Relaxed structures: P63/mcm Zr5Si3(10-10) on Cmcm NbB(010)

3 cells of Zr5Si3(10-10) on 12 of NbB(010), with [1-213] along [001]; the film is strained by −2.0% and −4.1% in the plane and +2.0% along its normal. The learned potential PET-MAD placed the film on the substrate, for up to three pairs of terminations. DFT then relaxed up to 6 Å on each side of the interface, with the rest of the substrate held and the rest of the film rigid, and the same atoms of each slab alone.

The interface (72 B, 72 Nb, 36 Si and 60 Zr atoms), relaxed in r2SCAN+rVV10:
240
Lattice="9.4926 0 0 0 13.1689 0 0 0 38.4" pbc="T T F"
Nb 0.788 -0.001 6.516
Nb 3.952 -0.001 6.516
Nb 7.116 -0.001 6.516
Nb 0.788 3.291 6.516
Nb 3.952 3.291 6.516
Nb 7.116 3.291 6.516
Nb 0.788 6.583 6.516
Nb 3.952 6.583 6.516
Nb 7.116 6.583 6.516
Nb 0.788 9.876 6.516
Nb 3.952 9.876 6.516
Nb 7.116 9.876 6.516
B 2.37 1.641 7.253
B 5.535 1.641 7.253
B 8.699 1.641 7.253
B 2.37 4.934 7.253
B 5.535 4.934 7.253
B 8.699 4.934 7.253
B 2.37 8.226 7.253
B 5.535 8.226 7.253
B 8.699 8.226 7.253
B 2.37 11.518 7.253
B 5.535 11.518 7.253
B 8.699 11.518 7.253
B 0.789 1.645 8.237
B 3.954 1.645 8.237
B 7.118 1.645 8.237
B 0.789 4.937 8.237
B 3.954 4.937 8.237
B 7.118 4.937 8.237
B 0.789 8.229 8.237
B 3.954 8.229 8.237
B 7.118 8.229 8.237
B 0.789 11.521 8.237
B 3.954 11.521 8.237
B 7.118 11.521 8.237
Nb 2.374 3.29 8.997
Nb 5.538 3.29 8.997
Nb 8.702 3.29 8.997
Nb 2.374 6.582 8.997
Nb 5.538 6.582 8.997
Nb 8.702 6.582 8.997
Nb 2.374 9.874 8.997
Nb 5.538 9.874 8.997
Nb 8.702 9.874 8.997
Nb 2.374 13.167 8.997
Nb 5.538 13.167 8.997
Nb 8.702 13.167 8.997
Nb 0.791 1.647 10.814
Nb 3.955 1.647 10.814
Nb 7.119 1.647 10.814
Nb 0.791 4.939 10.814
Nb 3.955 4.939 10.814
Nb 7.119 4.939 10.814
Nb 0.791 8.231 10.814
Nb 3.955 8.231 10.814
Nb 7.119 8.231 10.814
Nb 0.791 11.524 10.814
Nb 3.955 11.524 10.814
Nb 7.119 11.524 10.814
B 2.373 0 11.568
B 5.537 0 11.568
B 8.702 0 11.568
B 2.373 3.292 11.568
B 5.537 3.292 11.568
B 8.702 3.292 11.568
B 2.373 6.584 11.568
B 5.537 6.584 11.568
B 8.702 6.584 11.568
B 2.373 9.877 11.568
B 5.537 9.877 11.568
B 8.702 9.877 11.568
B 0.791 0 12.594
B 3.955 0 12.594
B 7.119 0 12.594
B 0.791 3.292 12.594
B 3.955 3.292 12.594
B 7.119 3.292 12.594
B 0.791 6.584 12.594
B 3.955 6.584 12.594
B 7.119 6.584 12.594
B 0.791 9.877 12.594
B 3.955 9.877 12.594
B 7.119 9.877 12.594
Nb 2.369 1.638 13.326
Nb 5.535 1.636 13.315
Nb 8.704 1.641 13.324
Nb 2.378 4.946 13.326
Nb 5.535 4.944 13.324
Nb 8.704 4.949 13.315
Nb 2.378 8.237 13.364
Nb 5.535 8.236 13.362
Nb 8.704 8.241 13.361
Nb 2.369 11.516 13.364
Nb 5.535 11.513 13.361
Nb 8.705 11.517 13.362
Nb 0.788 3.29 15.147
Nb 3.958 3.295 15.147
Nb 7.12 3.292 15.105
Nb 0.781 0.017 15.225
Nb 0.806 6.607 15.172
Nb 3.965 6.568 15.225
Nb 7.117 6.612 15.168
Nb 3.941 13.147 15.172
Nb 7.123 13.142 15.168
Nb 0.801 9.898 15.251
Nb 3.945 9.856 15.251
Nb 7.12 9.877 15.258
B 5.532 1.627 15.822
B 8.707 4.958 15.822
B 2.374 1.656 15.89
B 8.692 1.673 15.902
B 2.372 4.928 15.89
B 5.547 4.912 15.903
B 8.711 8.257 16.02
B 5.528 11.496 16.02
B 2.382 8.186 16.07
B 5.536 8.194 16.072
B 2.365 11.568 16.07
B 8.703 11.56 16.072
B 3.953 1.647 16.806
B 7.111 1.655 16.774
B 0.795 4.937 16.805
B 7.128 4.93 16.774
B 0.757 1.698 16.954
B 3.99 4.887 16.954
B 0.806 8.216 17.029
B 3.963 8.163 17.049
B 7.118 8.225 17.037
B 3.941 11.537 17.029
B 7.122 11.529 17.037
B 0.784 11.59 17.049
Nb 5.534 0.027 17.637
Nb 5.579 3.185 17.608
Nb 2.374 3.292 17.625
Nb 8.661 3.4 17.608
Nb 8.706 6.558 17.638
Nb 2.394 0.173 17.79
Nb 8.606 0.194 17.825
Nb 2.353 6.412 17.789
Nb 5.633 6.391 17.825
Nb 2.373 9.877 17.804
Nb 5.493 9.851 17.869
Nb 8.746 9.903 17.868
Zr 0.658 2.357 19.675
Zr 4.088 4.229 19.676
Zr 4.005 7.583 19.799
Zr 0.794 7.869 19.844
Zr 7.168 8.185 19.753
Zr 7.072 11.569 19.753
Zr 3.954 11.887 19.848
Zr 0.743 12.171 19.8
Zr 5.376 1.157 20.234
Zr 7.121 3.294 20.166
Zr 8.866 5.429 20.236
Si 8.216 0.726 20.593
Si 2.67 1.019 20.627
Si 2.079 5.57 20.629
Si 6.024 5.859 20.594
Si 5.27 9.769 20.741
Zr 2.375 9.878 20.679
Si 8.971 9.985 20.742
Si 5.12 3.049 22.216
Si 9.121 3.538 22.217
Si 8.292 7.454 22.21
Si 5.949 12.303 22.209
Si 2.713 7.785 22.264
Si 2.035 11.97 22.265
Zr 2.374 3.294 22.464
Zr 0.756 1.097 22.635
Zr 3.992 5.49 22.636
Zr 5.508 7.73 22.64
Zr 8.732 12.026 22.64
Zr 7.12 9.878 22.727
Zr 7.156 1.616 23.128
Zr 7.084 4.969 23.131
Zr 3.946 0.597 23.156
Zr 0.802 5.991 23.156
Zr 0.766 9.334 23.234
Zr 3.982 10.423 23.234
Si 8.811 0.482 24.962
Si 2.263 1.718 24.961
Zr 4.778 3.248 24.962
Zr 9.462 3.339 24.963
Si 2.482 4.871 24.962
Si 5.427 6.108 24.961
Zr 7.943 7.638 24.962
Zr 3.134 7.729 24.963
Si 5.647 9.261 24.962
Si 8.591 10.498 24.961
Zr 1.614 12.028 24.962
Zr 6.298 12.118 24.963
Zr 3.93 0.556 26.768
Zr 7.145 1.642 26.767
Zr 7.094 4.946 26.768
Zr 0.817 6.032 26.767
Zr 0.766 9.336 26.768
Zr 3.981 10.421 26.767
Zr 0.792 1.101 27.294
Zr 2.374 3.295 27.291
Zr 3.956 5.49 27.294
Zr 5.538 7.684 27.291
Zr 7.12 9.88 27.294
Zr 8.703 12.074 27.291
Si 5.097 3.044 27.698
Si 9.142 3.543 27.699
Si 8.261 7.434 27.698
Si 2.814 7.933 27.699
Si 1.933 11.824 27.698
Si 5.978 12.323 27.699
Si 8.268 0.845 29.257
Si 2.805 1.352 29.256
Si 1.94 5.235 29.257
Si 5.97 5.741 29.256
Si 5.104 9.624 29.257
Si 9.134 10.131 29.256
Zr 5.538 1.1 29.632
Zr 7.12 3.294 29.642
Zr 8.702 5.49 29.632
Zr 0.791 7.684 29.642
Zr 2.373 9.88 29.632
Zr 3.956 12.074 29.642
Zr 0.765 2.76 30.232
Zr 3.98 3.824 30.232
Zr 3.929 7.15 30.232
Zr 7.144 8.214 30.232
Zr 7.093 11.54 30.232
Zr 0.816 12.604 30.232
Zr 3.17 1.094 31.892
Zr 7.904 1.106 31.893
Si 5.646 2.648 31.95
Zr 1.575 5.495 31.893
Zr 6.334 5.484 31.892
Si 8.811 7.037 31.95
Zr 0.005 9.874 31.892
Zr 4.74 9.885 31.893
Si 2.482 11.427 31.95
Si 8.593 3.945 31.95
Si 2.264 8.335 31.95
Si 5.429 12.724 31.95

The strained slab of P63/mcm Zr5Si3(10-10) alone (36 Si and 60 Zr atoms), relaxed in r2SCAN+rVV10:
96
Lattice="9.4926 0 0 0 13.1689 0 0 0 25.6" pbc="T T F"
Zr 0.696 2.802 6.754
Zr 4.055 3.783 6.756
Zr 3.859 7.197 6.752
Zr 7.216 8.173 6.753
Zr 7.022 11.588 6.753
Zr 0.89 12.564 6.756
Zr 5.538 1.1 7.207
Zr 7.121 3.295 7.172
Zr 8.704 5.49 7.208
Zr 0.791 7.685 7.169
Zr 2.373 9.88 7.213
Zr 3.958 12.075 7.166
Si 8.301 0.847 7.524
Si 2.776 1.352 7.527
Si 1.974 5.237 7.523
Si 5.939 5.743 7.522
Si 5.138 9.627 7.524
Si 9.101 10.133 7.513
Si 5.112 3.033 9.16
Si 9.13 3.555 9.158
Si 8.275 7.423 9.158
Si 2.8 7.944 9.158
Si 1.95 11.816 9.159
Si 5.966 12.335 9.158
Zr 2.374 3.295 9.544
Zr 5.537 7.685 9.545
Zr 8.704 12.073 9.543
Zr 0.791 1.101 9.559
Zr 3.957 5.489 9.558
Zr 7.122 9.879 9.557
Zr 3.917 0.563 10.096
Zr 7.161 1.637 10.094
Zr 7.08 4.951 10.095
Zr 0.832 6.027 10.094
Zr 0.752 9.345 10.092
Zr 3.998 10.418 10.095
Si 8.811 0.483 11.879
Si 2.263 1.72 11.878
Zr 4.779 3.25 11.88
Zr 9.462 3.34 11.881
Si 2.483 4.873 11.879
Si 5.427 6.11 11.878
Zr 7.943 7.639 11.88
Zr 3.134 7.73 11.881
Si 5.647 9.262 11.879
Si 8.591 10.499 11.878
Zr 1.615 12.029 11.88
Zr 6.298 12.12 11.881
Zr 3.93 0.558 13.686
Zr 7.146 1.644 13.685
Zr 7.094 4.948 13.686
Zr 0.817 6.033 13.685
Zr 0.766 9.337 13.686
Zr 3.981 10.423 13.685
Zr 0.792 1.102 14.211
Zr 2.374 3.296 14.208
Zr 3.956 5.492 14.211
Zr 5.539 7.686 14.208
Zr 7.121 9.881 14.211
Zr 8.703 12.076 14.208
Si 5.097 3.046 14.615
Si 9.143 3.545 14.616
Si 8.261 7.436 14.615
Si 2.814 7.934 14.616
Si 1.933 11.825 14.615
Si 5.978 12.324 14.616
Si 8.268 0.847 16.174
Si 2.806 1.353 16.173
Si 1.94 5.236 16.174
Si 5.97 5.743 16.173
Si 5.104 9.626 16.174
Si 9.134 10.133 16.173
Zr 5.538 1.102 16.549
Zr 8.702 5.491 16.549
Zr 2.374 9.881 16.549
Zr 7.12 3.296 16.559
Zr 0.792 7.686 16.559
Zr 3.956 12.075 16.559
Zr 0.765 2.762 17.149
Zr 3.98 3.826 17.149
Zr 3.929 7.151 17.149
Zr 7.144 8.215 17.149
Zr 7.094 11.541 17.149
Zr 0.816 12.605 17.149
Zr 3.17 1.096 18.809
Zr 7.904 1.107 18.81
Zr 1.576 5.497 18.81
Zr 6.334 5.485 18.809
Zr 0.006 9.875 18.809
Zr 4.74 9.886 18.81
Si 5.647 2.649 18.867
Si 8.593 3.946 18.867
Si 8.811 7.039 18.867
Si 2.265 8.336 18.867
Si 2.482 11.429 18.867
Si 5.429 12.726 18.867

The interface (72 B, 72 Nb, 36 Si and 60 Zr atoms), relaxed in r2SCAN+rVV10:
240
Lattice="9.4926 0 0 0 13.1689 0 0 0 38.4" pbc="T T F"
Nb 0.788 -0.001 6.595
Nb 3.952 -0.001 6.595
Nb 7.116 -0.001 6.595
Nb 0.788 3.291 6.595
Nb 3.952 3.291 6.595
Nb 7.116 3.291 6.595
Nb 0.788 6.583 6.595
Nb 3.952 6.583 6.595
Nb 7.116 6.583 6.595
Nb 0.788 9.876 6.595
Nb 3.952 9.876 6.595
Nb 7.116 9.876 6.595
B 2.37 1.641 7.332
B 5.535 1.641 7.332
B 8.699 1.641 7.332
B 2.37 4.934 7.332
B 5.535 4.934 7.332
B 8.699 4.934 7.332
B 2.37 8.226 7.332
B 5.535 8.226 7.332
B 8.699 8.226 7.332
B 2.37 11.518 7.332
B 5.535 11.518 7.332
B 8.699 11.518 7.332
B 0.789 1.645 8.316
B 3.954 1.645 8.316
B 7.118 1.645 8.316
B 0.789 4.937 8.316
B 3.954 4.937 8.316
B 7.118 4.937 8.316
B 0.789 8.229 8.316
B 3.954 8.229 8.316
B 7.118 8.229 8.316
B 0.789 11.521 8.316
B 3.954 11.521 8.316
B 7.118 11.521 8.316
Nb 2.374 3.29 9.076
Nb 5.538 3.29 9.076
Nb 8.702 3.29 9.076
Nb 2.374 6.582 9.076
Nb 5.538 6.582 9.076
Nb 8.702 6.582 9.076
Nb 2.374 9.874 9.076
Nb 5.538 9.874 9.076
Nb 8.702 9.874 9.076
Nb 2.374 13.167 9.076
Nb 5.538 13.167 9.076
Nb 8.702 13.167 9.076
Nb 0.791 1.647 10.893
Nb 3.955 1.647 10.893
Nb 7.119 1.647 10.893
Nb 0.791 4.939 10.893
Nb 3.955 4.939 10.893
Nb 7.119 4.939 10.893
Nb 0.791 8.231 10.893
Nb 3.955 8.231 10.893
Nb 7.119 8.231 10.893
Nb 0.791 11.524 10.893
Nb 3.955 11.524 10.893
Nb 7.119 11.524 10.893
B 2.373 0 11.647
B 5.537 0 11.647
B 8.702 0 11.647
B 2.373 3.292 11.647
B 5.537 3.292 11.647
B 8.702 3.292 11.647
B 2.373 6.584 11.647
B 5.537 6.584 11.647
B 8.702 6.584 11.647
B 2.373 9.877 11.647
B 5.537 9.877 11.647
B 8.702 9.877 11.647
B 0.791 0 12.673
B 3.955 0 12.673
B 7.119 0 12.673
B 0.791 3.292 12.673
B 3.955 3.292 12.673
B 7.119 3.292 12.673
B 0.791 6.584 12.673
B 3.955 6.584 12.673
B 7.119 6.584 12.673
B 0.791 9.877 12.673
B 3.955 9.877 12.673
B 7.119 9.877 12.673
Nb 2.374 1.647 13.425
Nb 5.537 1.646 13.439
Nb 8.701 1.645 13.425
Nb 2.376 4.934 13.419
Nb 5.537 4.934 13.422
Nb 8.699 4.936 13.425
Nb 2.377 8.231 13.409
Nb 5.537 8.231 13.414
Nb 8.698 8.23 13.409
Nb 2.376 11.526 13.425
Nb 5.538 11.527 13.422
Nb 8.699 11.527 13.419
Nb 0.798 6.579 15.24
Nb 3.96 6.585 15.248
Nb 0.784 9.883 15.24
Nb 7.115 9.876 15.248
Nb 7.114 0.013 15.273
Nb 0.788 3.303 15.257
Nb 3.962 3.28 15.273
Nb 7.12 3.296 15.3
Nb 7.12 6.576 15.263
Nb 3.955 9.885 15.263
Nb 0.794 13.158 15.257
Nb 3.955 13.166 15.3
B 2.378 4.943 16.026
B 2.362 8.234 15.971
B 5.538 8.231 15.991
B 8.713 8.227 15.971
B 8.698 11.518 16.026
B 2.366 1.637 16.066
B 5.538 1.646 16.091
B 8.709 1.656 16.066
B 5.537 4.933 16.059
B 8.705 4.966 16.055
B 2.371 11.495 16.055
B 5.539 11.528 16.059
B 0.791 1.646 16.945
B 0.791 8.231 16.919
B 7.106 8.206 16.947
B 3.969 8.255 16.947
B 3.95 4.93 16.963
B 0.796 4.996 17.025
B 0.787 11.466 17.025
B 7.126 11.531 16.963
B 3.933 1.636 17.091
B 7.142 1.656 17.091
B 7.119 4.958 17.058
B 3.957 11.503 17.058
Nb 2.333 3.324 17.794
Nb 8.73 3.368 17.845
Nb 2.44 6.623 17.78
Nb 5.481 6.615 17.806
Nb 8.716 6.656 17.807
Nb 2.36 9.806 17.807
Nb 5.595 9.847 17.806
Nb 8.635 9.838 17.78
Nb 2.346 13.093 17.845
Nb 8.743 13.138 17.794
Nb 5.53 0.013 17.876
Nb 5.546 3.28 17.876
Si 7.135 8.204 19.261
Si 3.941 8.257 19.261
Si 3.964 4.677 19.453
Si 7.112 11.785 19.453
Zr 6.915 5.348 19.741
Zr 4.161 11.114 19.741
Zr 3.6 1.637 19.797
Zr 7.476 1.656 19.798
Zr 1.062 5.497 19.756
Zr 0.521 10.964 19.756
Si 0.832 0.464 19.881
Si 0.751 2.828 19.88
Zr 8.704 7.681 21.377
Zr 2.373 8.781 21.377
Zr 5.501 3.342 21.559
Zr 5.538 8.231 21.646
Zr 5.575 13.119 21.559
Zr 8.737 4.257 21.68
Zr 2.339 12.205 21.681
Zr 3.958 6.092 21.813
Zr 7.119 10.37 21.813
Zr 2.409 3.864 21.976
Zr 8.668 12.597 21.976
Zr 0.792 1.646 22.265
Si 1.224 6.283 22.441
Si 0.36 10.179 22.44
Si 3.572 1.452 22.523
Si 7.504 1.841 22.524
Si 6.695 5.837 22.476
Si 4.382 10.625 22.477
Si 3.55 7.992 23.91
Si 7.527 8.47 23.911
Si 4.39 4.126 23.998
Si 6.686 12.336 23.998
Si 0.392 3.636 24.087
Si 1.191 12.825 24.087
Zr 0.792 8.231 24.392
Zr 5.538 1.647 24.483
Zr 7.128 3.849 24.451
Zr 8.701 6.057 24.453
Zr 2.375 10.406 24.453
Zr 3.948 12.614 24.451
Zr 8.677 1.104 24.954
Zr 2.398 2.188 24.952
Zr 2.349 5.494 24.954
Zr 5.563 6.577 24.952
Zr 5.513 9.883 24.954
Zr 8.727 10.967 24.952
Si 4.066 1.03 26.758
Si 7.01 2.267 26.757
Zr 0.033 3.796 26.759
Zr 4.717 3.887 26.76
Si 7.23 5.419 26.758
Si 0.682 6.656 26.757
Zr 3.197 8.186 26.759
Zr 7.881 8.277 26.76
Si 0.901 9.809 26.758
Si 3.846 11.046 26.757
Zr 6.362 12.576 26.759
Zr 1.553 12.666 26.76
Zr 8.674 1.104 28.529
Zr 2.402 2.19 28.532
Zr 2.345 5.494 28.529
Zr 5.566 6.58 28.532
Zr 5.51 9.884 28.529
Zr 8.73 10.969 28.532
Zr 5.537 1.649 29.088
Zr 7.121 3.843 29.085
Zr 8.702 6.039 29.088
Zr 0.793 8.232 29.085
Zr 2.373 10.429 29.088
Zr 3.957 12.622 29.085
Si 0.366 3.584 29.485
Si 4.381 4.103 29.484
Si 3.53 7.974 29.485
Si 7.545 8.492 29.484
Si 6.695 12.363 29.485
Si 1.217 12.882 29.484
Si 3.524 1.397 31.066
Si 7.551 1.897 31.062
Si 6.688 5.786 31.066
Si 1.223 6.286 31.062
Si 0.36 10.176 31.066
Si 4.387 10.676 31.062
Zr 0.79 1.648 31.443
Zr 3.954 6.038 31.443
Zr 7.118 10.427 31.443
Zr 2.371 3.839 31.456
Zr 5.535 8.229 31.456
Zr 8.699 12.619 31.456
Zr 5.487 3.323 31.888
Zr 8.75 4.362 31.89
Zr 8.651 7.713 31.888
Zr 2.422 8.752 31.89
Zr 2.322 12.102 31.888
Zr 5.586 13.141 31.89

The strained slab of P63/mcm Zr5Si3(10-10) alone (36 Si and 60 Zr atoms), relaxed in r2SCAN+rVV10:
96
Lattice="9.4926 0 0 0 13.1689 0 0 0 25.6" pbc="T T F"
Si 0.69 0.152 6.711
Si 0.898 3.138 6.71
Si 3.853 4.539 6.71
Si 4.063 7.532 6.709
Si 7.017 8.931 6.711
Si 7.226 11.918 6.71
Zr 3.2 1.65 6.774
Zr 7.879 1.641 6.775
Zr 1.552 6.031 6.775
Zr 6.364 6.041 6.774
Zr 0.036 10.43 6.775
Zr 4.715 10.421 6.775
Zr 5.514 3.312 8.447
Zr 8.73 4.369 8.446
Zr 8.678 7.702 8.446
Zr 2.402 8.759 8.448
Zr 2.35 12.091 8.447
Zr 5.566 13.149 8.447
Zr 2.376 3.841 9.013
Zr 5.54 8.23 9.013
Zr 8.704 12.62 9.013
Zr 0.794 1.646 9.053
Zr 3.957 6.036 9.051
Zr 7.122 10.425 9.052
Si 3.538 1.394 9.42
Si 7.542 1.897 9.421
Si 6.702 5.783 9.42
Si 1.213 6.287 9.421
Si 0.374 10.174 9.42
Si 4.378 10.677 9.421
Si 0.358 3.601 10.99
Si 4.393 4.082 10.99
Si 3.523 7.99 10.99
Si 7.558 8.472 10.99
Si 6.687 12.38 10.99
Si 1.229 12.861 10.991
Zr 5.54 1.647 11.403
Zr 7.123 3.841 11.395
Zr 8.704 6.037 11.403
Zr 0.794 8.231 11.396
Zr 2.376 10.426 11.403
Zr 3.958 12.621 11.396
Zr 8.679 1.104 11.927
Zr 2.4 2.188 11.924
Zr 2.351 5.493 11.927
Zr 5.565 6.577 11.924
Zr 5.515 9.883 11.927
Zr 8.729 10.967 11.924
Si 4.068 1.03 13.731
Si 7.012 2.266 13.73
Zr 0.035 3.796 13.731
Zr 4.719 3.887 13.732
Si 7.232 5.419 13.731
Si 0.684 6.656 13.73
Zr 3.2 8.186 13.731
Zr 7.883 8.277 13.732
Si 0.903 9.809 13.731
Si 3.848 11.046 13.73
Zr 6.364 12.575 13.731
Zr 1.555 12.666 13.732
Zr 8.676 1.104 15.502
Zr 2.404 2.19 15.504
Zr 2.347 5.494 15.502
Zr 5.568 6.579 15.504
Zr 5.511 9.883 15.502
Zr 8.732 10.969 15.504
Zr 5.539 1.649 16.061
Zr 7.123 3.843 16.057
Zr 8.704 6.039 16.061
Zr 0.795 8.232 16.057
Zr 2.375 10.428 16.061
Zr 3.959 12.622 16.057
Si 0.368 3.584 16.457
Si 4.383 4.103 16.457
Si 3.532 7.973 16.457
Si 7.547 8.492 16.457
Si 6.697 12.363 16.457
Si 1.219 12.882 16.457
Si 3.526 1.397 18.038
Si 7.553 1.896 18.034
Si 6.69 5.786 18.038
Si 1.225 6.286 18.034
Si 0.362 10.176 18.038
Si 4.389 10.676 18.034
Zr 0.792 1.648 18.416
Zr 2.373 3.839 18.429
Zr 3.956 6.037 18.416
Zr 5.537 8.229 18.429
Zr 7.12 10.427 18.416
Zr 8.701 12.618 18.429
Zr 5.489 3.323 18.86
Zr 8.752 4.362 18.863
Zr 8.653 7.712 18.86
Zr 2.424 8.751 18.863
Zr 2.324 12.102 18.86
Zr 5.588 13.141 18.863

The interface (72 B, 72 Nb, 36 Si and 60 Zr atoms), relaxed in r2SCAN+rVV10:
240
Lattice="9.4926 0 0 0 13.1689 0 0 0 40.32" pbc="T T F"
Nb 0.788 -0.001 7.306
Nb 3.952 -0.001 7.306
Nb 7.116 -0.001 7.306
Nb 0.788 3.291 7.306
Nb 3.952 3.291 7.306
Nb 7.116 3.291 7.306
Nb 0.788 6.583 7.306
Nb 3.952 6.583 7.306
Nb 7.116 6.583 7.306
Nb 0.788 9.876 7.306
Nb 3.952 9.876 7.306
Nb 7.116 9.876 7.306
B 2.37 1.641 8.043
B 5.535 1.641 8.043
B 8.699 1.641 8.043
B 2.37 4.934 8.043
B 5.535 4.934 8.043
B 8.699 4.934 8.043
B 2.37 8.226 8.043
B 5.535 8.226 8.043
B 8.699 8.226 8.043
B 2.37 11.518 8.043
B 5.535 11.518 8.043
B 8.699 11.518 8.043
B 0.789 1.645 9.027
B 3.954 1.645 9.027
B 7.118 1.645 9.027
B 0.789 4.937 9.027
B 3.954 4.937 9.027
B 7.118 4.937 9.027
B 0.789 8.229 9.027
B 3.954 8.229 9.027
B 7.118 8.229 9.027
B 0.789 11.521 9.027
B 3.954 11.521 9.027
B 7.118 11.521 9.027
Nb 2.374 3.29 9.787
Nb 5.538 3.29 9.787
Nb 8.702 3.29 9.787
Nb 2.374 6.582 9.787
Nb 5.538 6.582 9.787
Nb 8.702 6.582 9.787
Nb 2.374 9.874 9.787
Nb 5.538 9.874 9.787
Nb 8.702 9.874 9.787
Nb 2.374 13.167 9.787
Nb 5.538 13.167 9.787
Nb 8.702 13.167 9.787
Nb 0.791 1.647 11.604
Nb 3.955 1.647 11.604
Nb 7.119 1.647 11.604
Nb 0.791 4.939 11.604
Nb 3.955 4.939 11.604
Nb 7.119 4.939 11.604
Nb 0.791 8.231 11.604
Nb 3.955 8.231 11.604
Nb 7.119 8.231 11.604
Nb 0.791 11.524 11.604
Nb 3.955 11.524 11.604
Nb 7.119 11.524 11.604
B 2.373 0 12.358
B 5.537 0 12.358
B 8.702 0 12.358
B 2.373 3.292 12.358
B 5.537 3.292 12.358
B 8.702 3.292 12.358
B 2.373 6.584 12.358
B 5.537 6.584 12.358
B 8.702 6.584 12.358
B 2.373 9.877 12.358
B 5.537 9.877 12.358
B 8.702 9.877 12.358
B 0.791 0 13.384
B 3.955 0 13.384
B 7.119 0 13.384
B 0.791 3.292 13.384
B 3.955 3.292 13.384
B 7.119 3.292 13.384
B 0.791 6.584 13.384
B 3.955 6.584 13.384
B 7.119 6.584 13.384
B 0.791 9.877 13.384
B 3.955 9.877 13.384
B 7.119 9.877 13.384
Nb 2.376 1.643 14.13
Nb 5.54 1.643 14.14
Nb 8.705 1.645 14.138
Nb 2.369 4.936 14.121
Nb 5.538 4.933 14.119
Nb 8.701 4.938 14.124
Nb 2.368 8.234 14.12
Nb 5.537 8.229 14.117
Nb 8.699 8.235 14.121
Nb 2.374 11.524 14.133
Nb 5.541 11.525 14.132
Nb 8.702 11.528 14.131
Nb 0.796 0.011 15.993
Nb 7.12 0.008 16.018
Nb 0.796 3.291 15.977
Nb 3.942 3.285 15.978
Nb 7.123 3.285 15.986
Nb 0.774 6.609 15.969
Nb 3.948 6.569 15.954
Nb 7.124 6.576 15.964
Nb 0.774 9.88 15.98
Nb 3.961 9.873 15.95
Nb 7.12 9.88 15.967
Nb 3.956 13.164 16.002
B 2.36 4.945 16.731
B 5.537 4.931 16.722
B 8.7 4.949 16.748
B 2.366 8.231 16.703
B 5.526 8.19 16.716
B 2.394 1.65 16.797
B 5.546 1.649 16.814
B 8.716 1.643 16.796
B 8.686 8.258 16.765
B 2.379 11.53 16.771
B 5.545 11.503 16.773
B 8.71 11.538 16.789
B 3.944 4.929 17.647
B 0.848 1.642 17.696
B 3.976 1.646 17.715
B 7.122 4.923 17.674
B 0.778 4.972 17.669
B 0.739 8.248 17.739
B 3.943 8.195 17.658
B 7.09 8.238 17.657
B 0.805 11.538 17.715
B 3.975 11.496 17.733
B 7.147 11.53 17.699
B 7.141 1.65 17.796
Nb 2.379 9.847 18.441
Nb 5.537 3.337 18.53
Nb 8.78 3.295 18.511
Nb 5.524 6.524 18.536
Nb 2.306 6.614 18.474
Nb 8.588 6.624 18.544
Nb 5.516 9.797 18.474
Nb 8.804 0.041 18.646
Nb 2.373 3.348 18.596
Nb 8.655 9.927 18.606
Nb 2.455 13.147 18.623
Nb 5.583 13.112 18.589
Si 0.766 11.345 20.145
Si 3.847 2.058 20.341
Si 9.292 1.819 20.63
Si 6.868 6.653 20.712
Si 6.153 10.664 20.716
Zr 6.643 1.823 20.76
Si 2.837 6.099 20.82
Zr 1.398 8.599 20.765
Zr 3.416 10.893 20.788
Zr 7.905 4.2 21.063
Zr 0.161 6.231 21.133
Zr 4.645 8.152 21.092
Zr 4.899 4.582 21.331
Zr 4.851 12.956 21.354
Zr 8.097 12.408 21.53
Zr 1.779 0.348 21.55
Zr 1.731 3.603 21.613
Zr 7.957 9.002 21.565
Si 3.124 9.184 23.185
Zr 8.893 1.888 23.345
Zr 4.006 2.008 23.309
Si 6.511 3.451 23.293
Si 0.226 7.95 23.317
Zr 0.811 10.81 23.264
Si 6.436 0.464 23.356
Si 9.471 4.725 23.369
Zr 2.549 6.298 23.386
Zr 7.131 6.387 23.365
Zr 5.707 10.644 23.359
Si 3.296 12.209 23.365
Zr 1.698 0.279 25.12
Zr 1.649 3.586 25.139
Zr 4.868 4.664 25.1
Zr 4.809 7.989 25.076
Zr 8.044 9.067 25.126
Zr 7.986 12.372 25.145
Zr 6.428 1.938 25.642
Zr 8.009 4.133 25.642
Zr 0.099 6.328 25.642
Zr 1.681 8.523 25.642
Zr 3.264 10.717 25.642
Zr 4.845 12.912 25.642
Si 9.155 1.685 26.061
Si 3.699 2.192 26.063
Si 2.826 6.075 26.061
Si 6.864 6.582 26.063
Si 5.99 10.464 26.061
Si 0.535 10.972 26.063
Si 5.99 3.879 27.612
Si 0.533 4.387 27.611
Si 9.154 8.269 27.612
Si 3.698 8.776 27.611
Si 2.825 12.659 27.612
Si 6.862 13.166 27.611
Zr 1.679 1.939 28.031
Zr 3.263 4.134 28.033
Zr 4.844 6.328 28.031
Zr 6.427 8.523 28.033
Zr 8.008 10.718 28.031
Zr 0.098 12.913 28.033
Zr 8.038 2.476 28.55
Zr 1.709 6.866 28.55
Zr 4.873 11.255 28.55
Zr 4.813 1.398 28.551
Zr 7.978 5.787 28.551
Zr 1.649 10.177 28.551
Zr 5.704 4.059 30.316
Zr 0.818 4.204 30.316
Zr 8.868 8.449 30.316
Zr 3.983 8.594 30.316
Zr 2.54 12.839 30.316
Zr 7.147 12.983 30.316
Si 0.2 1.319 30.383
Si 3.157 2.558 30.382
Si 3.365 5.709 30.383
Si 6.322 6.948 30.382
Si 6.529 10.098 30.383
Si 9.486 11.337 30.382
Zr 4.81 1.403 32.215
Zr 8.041 2.476 32.216
Zr 7.974 5.793 32.215
Zr 1.713 6.865 32.216
Zr 1.646 10.182 32.215
Zr 4.877 11.255 32.216
Zr 1.679 1.937 32.693
Zr 3.258 4.137 32.706
Zr 4.844 6.327 32.693
Zr 6.422 8.527 32.706
Zr 8.008 10.716 32.693
Zr 0.093 12.916 32.706
Si 5.97 3.878 33.054
Si 0.548 4.383 33.056
Si 9.134 8.268 33.054
Si 3.712 8.773 33.056
Si 2.805 12.658 33.054
Si 6.876 13.162 33.056
